Relaxed structures: Pnma BaBr2(100) on P21 HfZrO4(001) [ferroelectric hafnia (100)]

1 cell of BaBr2(100) on 2 of HfZrO4(001), with [010] along [100]; the film is strained by +2.0% and +2.0% in the plane and −1.9% along its normal. The learned potential PET-MAD placed the film on the substrate, for up to three pairs of terminations. DFT then relaxed up to 6 Å on each side of the interface, with the rest of the substrate held and the rest of the film rigid, and the same atoms of each slab alone.

The interface (10 Ba, 20 Br, 16 Hf, 64 O and 16 Zr atoms), relaxed in r2SCAN+rVV10:
126
Lattice="5.0394 0 0 0 10.1206 0 0 0 56" pbc="T T F"
O 5.006 1.251 7.296
O 5.006 6.311 7.296
O 2.551 3.938 7.471
O 2.551 8.998 7.471
Zr 3.819 2.526 8.254
Zr 3.819 7.587 8.254
Zr 1.22 0.051 8.404
Zr 1.22 5.111 8.404
O 2.286 1.614 9.107
O 2.286 6.674 9.107
O 4.958 3.786 9.377
O 4.958 8.847 9.377
O 4.916 1.265 9.9
O 4.916 6.325 9.9
O 2.312 4.186 10.225
O 2.312 9.246 10.225
Hf 1.201 2.529 10.832
Hf 1.201 7.589 10.832
Hf 3.86 0.02 11.149
Hf 3.86 5.081 11.149
O 2.828 1.747 11.725
O 2.828 6.807 11.725
O 0.189 3.791 12.134
O 0.189 8.852 12.134
O 0.182 1.266 12.451
O 0.182 6.327 12.451
O 2.894 4.362 12.938
O 2.894 9.422 12.938
Zr 3.859 2.51 13.468
Zr 3.859 7.57 13.468
Zr 1.175 5.04 13.799
Zr 1.175 10.1 13.799
O 2.14 1.832 14.329
O 2.14 6.892 14.329
O 4.842 3.784 14.872
O 4.842 8.844 14.872
O 4.833 1.252 15.042
O 4.833 6.313 15.042
O 2.173 4.335 15.567
O 2.173 9.395 15.567
Hf 1.164 2.516 16.089
Hf 1.164 7.576 16.089
Hf 3.871 5.046 16.424
Hf 3.871 10.106 16.424
O 2.862 1.805 16.947
O 2.862 6.865 16.947
O 0.202 3.782 17.472
O 0.202 8.843 17.472
O 0.193 1.254 17.642
O 0.193 6.314 17.642
O 2.895 4.362 18.185
O 2.895 9.422 18.185
Zr 3.86 2.51 18.715
Zr 3.86 7.57 18.715
Zr 1.176 5.04 19.045
Zr 1.176 10.1 19.045
O 2.141 1.832 19.576
O 2.141 6.892 19.576
O 4.843 3.784 20.119
O 4.843 8.844 20.119
O 4.834 1.252 20.288
O 4.834 6.313 20.288
O 2.174 4.335 20.814
O 2.174 9.395 20.814
Hf 1.165 2.516 21.336
Hf 1.165 7.576 21.336
Hf 3.872 5.046 21.671
Hf 3.872 10.106 21.671
O 2.863 1.805 22.193
O 2.863 6.865 22.193
O 0.202 3.796 22.677
O 0.198 8.846 22.677
O 0.2 1.262 22.947
O 0.16 6.309 22.963
O 2.879 4.33 23.446
O 2.873 9.367 23.402
Zr 3.904 2.551 23.986
Zr 3.81 7.566 24
Zr 1.201 5.08 24.312
Zr 1.194 10.071 24.274
O 2.348 1.649 24.926
O 2.132 6.85 24.858
O 4.868 8.835 25.23
O 4.976 3.786 25.274
O 4.975 1.265 25.665
O 4.86 6.269 25.787
O 2.217 9.221 26.021
O 2.34 4.198 26.116
Hf 1.292 2.551 26.642
Hf 1.1 7.672 26.709
Hf 3.764 0.073 26.76
Hf 3.856 5.023 27.069
O 2.64 6.67 27.516
O 2.539 1.39 27.706
O 5.002 3.422 27.847
O 4.99 9.099 27.787
Br 0.176 6.357 29.053
Br 2.644 4.212 29.666
Ba 0.102 2.511 30.417
Ba 2.718 7.439 30.495
Br 0.173 9.463 31.189
Br 0.131 5.283 32.401
Br 2.656 1.857 32.674
Br 2.662 7.933 33.68
Ba 2.659 4.75 34.51
Ba 0.139 9.809 34.54
Br 0.14 2.84 35.354
Br 0.139 6.892 36.327
Br 2.656 0.201 36.761
Br 2.655 4.258 37.739
Ba 0.137 2.35 38.583
Ba 2.656 7.409 38.552
Br 0.136 9.319 39.395
Br 0.136 5.265 40.374
Br 2.659 1.836 40.807
Br 2.659 7.901 41.78
Ba 2.659 4.75 42.596
Ba 0.139 9.809 42.626
Br 0.14 2.838 43.532
Br 0.141 6.908 44.321
Br 2.657 0.22 44.829
Br 2.656 4.394 45.951
Ba 2.661 7.546 46.434
Ba 0.152 2.098 46.845
Br 0.144 8.878 47.804
Br 2.673 1.891 48.688

The strained slab of Pnma BaBr2(100) alone (10 Ba and 20 Br atoms), relaxed in r2SCAN+rVV10:
30
Lattice="5.0394 0 0 0 10.1206 0 0 0 33.6" pbc="T T F"
Br 0.114 6.763 6.717
Br 2.641 3.808 7.609
Ba 2.632 7.083 8.54
Ba 0.122 2.478 8.943
Br 0.123 9.426 9.377
Br 0.127 5.273 10.553
Br 2.644 1.793 11.053
Br 2.646 7.87 11.823
Ba 2.646 4.716 12.728
Ba 0.126 9.775 12.758
Br 0.127 2.806 13.572
Br 0.127 6.858 14.545
Br 2.644 0.167 14.979
Br 2.643 4.223 15.957
Ba 0.124 2.316 16.8
Ba 2.644 7.375 16.77
Br 0.123 9.285 17.613
Br 0.123 5.231 18.592
Br 2.646 1.802 19.025
Br 2.647 7.867 19.998
Ba 2.646 4.716 20.814
Ba 0.126 9.775 20.844
Br 0.128 2.804 21.75
Br 0.129 6.874 22.539
Br 2.644 0.186 23.047
Br 2.643 4.36 24.169
Ba 2.648 7.512 24.651
Ba 0.139 2.064 25.063
Br 0.131 8.844 26.022
Br 2.66 1.857 26.906

The interface (10 Ba, 20 Br, 16 Hf, 64 O and 16 Zr atoms), relaxed in r2SCAN+rVV10:
126
Lattice="5.0394 0 0 0 10.1206 0 0 0 56" pbc="T T F"
O 0.007 1.216 7.29
O 0.007 6.276 7.29
O 2.485 3.902 7.48
O 2.485 8.962 7.48
Hf 1.207 2.496 8.219
Hf 1.207 7.556 8.219
Hf 3.809 0.032 8.402
Hf 3.809 5.092 8.402
O 2.71 1.572 9.086
O 2.71 6.633 9.086
O 0.101 3.769 9.327
O 0.101 8.83 9.327
O 0.096 1.246 9.873
O 0.096 6.306 9.873
O 2.776 4.206 10.215
O 2.776 9.267 10.215
Zr 3.832 2.51 10.83
Zr 3.832 7.57 10.83
Zr 1.189 0.005 11.121
Zr 1.189 5.065 11.121
O 2.172 1.769 11.711
O 2.172 6.83 11.711
O 4.861 3.786 12.145
O 4.861 8.846 12.145
O 4.843 1.26 12.449
O 4.843 6.321 12.449
O 2.172 4.335 12.927
O 2.172 9.395 12.927
Hf 1.163 2.516 13.449
Hf 1.163 7.576 13.449
Hf 3.87 5.046 13.785
Hf 3.87 10.106 13.785
O 2.861 1.805 14.307
O 2.861 6.865 14.307
O 0.201 3.782 14.832
O 0.201 8.843 14.832
O 0.192 1.254 15.002
O 0.192 6.314 15.002
O 2.894 4.362 15.545
O 2.894 9.422 15.545
Zr 3.859 2.51 16.075
Zr 3.859 7.57 16.075
Zr 1.175 5.04 16.406
Zr 1.175 10.1 16.406
O 2.14 1.832 16.936
O 2.14 6.892 16.936
O 4.842 3.784 17.479
O 4.842 8.844 17.479
O 4.833 1.252 17.649
O 4.833 6.313 17.649
O 2.173 4.335 18.174
O 2.173 9.395 18.174
Hf 1.164 2.516 18.696
Hf 1.164 7.576 18.696
Hf 3.871 5.046 19.032
Hf 3.871 10.106 19.032
O 2.862 1.805 19.553
O 2.862 6.865 19.553
O 0.202 3.782 20.079
O 0.202 8.843 20.079
O 0.193 1.254 20.249
O 0.193 6.314 20.249
O 2.895 4.362 20.792
O 2.895 9.422 20.792
Zr 3.86 2.51 21.322
Zr 3.86 7.57 21.322
Zr 1.176 5.04 21.652
Zr 1.176 10.1 21.652
O 2.141 1.832 22.183
O 2.141 6.892 22.183
O 4.846 3.789 22.673
O 4.849 8.856 22.678
O 4.823 6.322 22.949
O 4.868 1.246 22.974
O 2.192 4.288 23.388
O 2.2 9.361 23.436
Hf 1.216 2.517 23.974
Hf 1.127 7.615 23.958
Hf 3.846 0.026 24.31
Hf 3.85 5.02 24.265
O 2.859 1.759 24.84
O 2.657 6.694 24.915
O 0.178 3.783 25.199
O 0.114 8.869 25.257
O 0.049 6.337 25.613
O 0.162 1.226 25.742
O 2.843 4.184 25.988
O 2.758 9.302 26.101
Zr 3.756 7.613 26.642
Zr 3.931 2.62 26.7
Zr 1.282 5.152 26.736
Zr 1.184 10.084 27.019
O 2.378 1.644 27.514
O 2.515 6.458 27.72
O 0.048 4.071 27.773
O 0.074 8.468 27.837
Br 4.865 1.296 29.047
Br 2.42 9.264 29.67
Ba 4.961 7.568 30.425
Ba 2.324 2.362 30.502
Br 4.875 4.397 31.19
Br 4.929 0.225 32.404
Br 2.401 6.915 32.685
Br 2.394 2.874 33.687
Ba 4.918 4.752 34.543
Ba 2.398 9.813 34.513
Br 4.919 7.904 35.358
Br 4.918 1.834 36.33
Br 2.396 5.264 36.764
Br 2.394 9.321 37.743
Ba 2.396 2.351 38.556
Ba 4.915 7.413 38.586
Br 4.914 4.261 39.399
Br 4.915 0.208 40.378
Br 2.398 6.9 40.811
Br 2.399 2.844 41.783
Ba 4.918 4.752 42.629
Ba 2.398 9.813 42.599
Br 4.919 7.901 43.535
Br 4.92 1.851 44.324
Br 2.396 5.283 44.832
Br 2.395 9.457 45.955
Ba 2.4 2.488 46.437
Ba 4.931 7.161 46.849
Br 4.923 3.82 47.808
Br 2.412 6.954 48.692

The interface (10 Ba, 20 Br, 16 Hf, 64 O and 16 Zr atoms), relaxed in r2SCAN+rVV10:
126
Lattice="5.0394 0 0 0 10.1206 0 0 0 56" pbc="T T F"
O 5.006 1.251 7.46
O 5.006 6.311 7.46
O 2.551 3.938 7.635
O 2.551 8.998 7.635
Zr 3.819 2.526 8.418
Zr 3.819 7.587 8.418
Zr 1.22 0.051 8.569
Zr 1.22 5.111 8.569
O 2.286 1.614 9.271
O 2.286 6.674 9.271
O 4.958 3.786 9.541
O 4.958 8.847 9.541
O 4.916 1.265 10.065
O 4.916 6.325 10.065
O 2.312 4.186 10.389
O 2.312 9.246 10.389
Hf 1.201 2.529 10.996
Hf 1.201 7.589 10.996
Hf 3.86 0.02 11.313
Hf 3.86 5.081 11.313
O 2.828 1.747 11.889
O 2.828 6.807 11.889
O 0.189 3.791 12.299
O 0.189 8.852 12.299
O 0.182 1.266 12.616
O 0.182 6.327 12.616
O 2.894 4.362 13.102
O 2.894 9.422 13.102
Zr 3.859 2.51 13.632
Zr 3.859 7.57 13.632
Zr 1.175 5.04 13.963
Zr 1.175 10.1 13.963
O 2.14 1.832 14.493
O 2.14 6.892 14.493
O 4.842 3.784 15.036
O 4.842 8.844 15.036
O 4.833 1.252 15.206
O 4.833 6.313 15.206
O 2.173 4.335 15.731
O 2.173 9.395 15.731
Hf 1.164 2.516 16.253
Hf 1.164 7.576 16.253
Hf 3.871 5.046 16.589
Hf 3.871 10.106 16.589
O 2.862 1.805 17.111
O 2.862 6.865 17.111
O 0.202 3.782 17.636
O 0.202 8.843 17.636
O 0.193 1.254 17.806
O 0.193 6.314 17.806
O 2.895 4.362 18.349
O 2.895 9.422 18.349
Zr 3.86 2.51 18.879
Zr 3.86 7.57 18.879
Zr 1.176 5.04 19.209
Zr 1.176 10.1 19.209
O 2.141 1.832 19.74
O 2.141 6.892 19.74
O 4.843 3.784 20.283
O 4.843 8.844 20.283
O 4.834 1.252 20.452
O 4.834 6.313 20.452
O 2.174 4.335 20.978
O 2.174 9.395 20.978
Hf 1.165 2.516 21.5
Hf 1.165 7.576 21.5
Hf 3.872 5.046 21.835
Hf 3.872 10.106 21.835
O 2.863 1.805 22.357
O 2.863 6.865 22.357
O 0.198 3.794 22.82
O 0.19 8.843 22.851
O 0.17 1.244 23.134
O 0.167 6.311 23.143
O 2.881 4.321 23.58
O 2.866 9.367 23.592
Zr 3.855 2.538 24.16
Zr 3.84 7.593 24.169
Zr 1.221 5.049 24.448
Zr 1.195 10.093 24.465
O 2.211 1.712 24.992
O 2.185 6.817 25.036
O 5.031 3.731 25.356
O 4.925 8.825 25.446
O 4.867 1.208 25.937
O 4.868 6.251 25.979
O 2.45 4.128 26.224
O 2.307 9.224 26.278
Hf 1.229 2.566 26.761
Hf 1.194 7.622 26.826
Hf 3.839 5.066 27.242
Hf 3.843 10.11 27.171
O 2.436 1.37 27.739
O 2.462 6.496 27.809
O 0.179 3.759 27.942
O 4.91 8.57 28.075
Br 4.591 1.123 29.598
Br 4.049 5.174 30.105
Ba 1.734 3.036 30.809
Ba 4.622 8.212 30.785
Br 2.054 9.919 31.713
Br 1.683 5.909 32.688
Br 4.342 2.521 33.079
Br 4.37 8.551 34.088
Ba 1.817 0.326 34.94
Ba 4.337 5.387 34.91
Br 1.818 3.478 35.755
Br 1.818 7.529 36.727
Br 4.334 0.838 37.161
Br 4.333 4.895 38.14
Ba 1.815 2.987 38.983
Ba 4.335 8.046 38.953
Br 1.814 9.956 39.796
Br 1.814 5.902 40.775
Br 4.337 2.474 41.208
Br 4.337 8.538 42.18
Ba 1.817 0.326 43.026
Ba 4.337 5.387 42.996
Br 1.818 3.466 43.798
Br 1.817 7.575 44.839
Br 4.337 0.872 45.371
Br 4.331 4.769 46.207
Ba 1.813 2.973 46.959
Ba 4.333 7.974 47.255
Br 1.818 10.078 48.235
Br 1.815 6.104 48.534

The strained slab of Pnma BaBr2(100) alone (10 Ba and 20 Br atoms), relaxed in r2SCAN+rVV10:
30
Lattice="5.0394 0 0 0 10.1206 0 0 0 33.6" pbc="T T F"
Br 4.354 1.041 7.234
Br 4.354 5.023 7.54
Ba 1.832 2.921 8.516
Ba 4.352 8.041 8.81
Br 1.833 9.836 9.562
Br 1.833 5.935 10.399
Br 4.353 2.521 10.928
Br 4.354 8.532 11.97
Ba 4.353 5.392 12.742
Ba 1.834 0.331 12.773
Br 1.835 3.483 13.587
Br 1.834 7.534 14.559
Br 4.351 0.843 14.993
Br 4.35 4.9 15.972
Ba 1.832 2.992 16.815
Ba 4.351 8.051 16.785
Br 1.83 9.961 17.628
Br 1.831 5.908 18.607
Br 4.354 2.479 19.04
Br 4.354 8.543 20.012
Ba 4.353 5.392 20.828
Ba 1.834 0.331 20.858
Br 1.835 3.471 21.63
Br 1.834 7.58 22.671
Br 4.354 0.877 23.203
Br 4.348 4.774 24.039
Ba 1.83 2.978 24.791
Ba 4.35 7.98 25.087
Br 1.835 10.083 26.067
Br 1.832 6.109 26.366
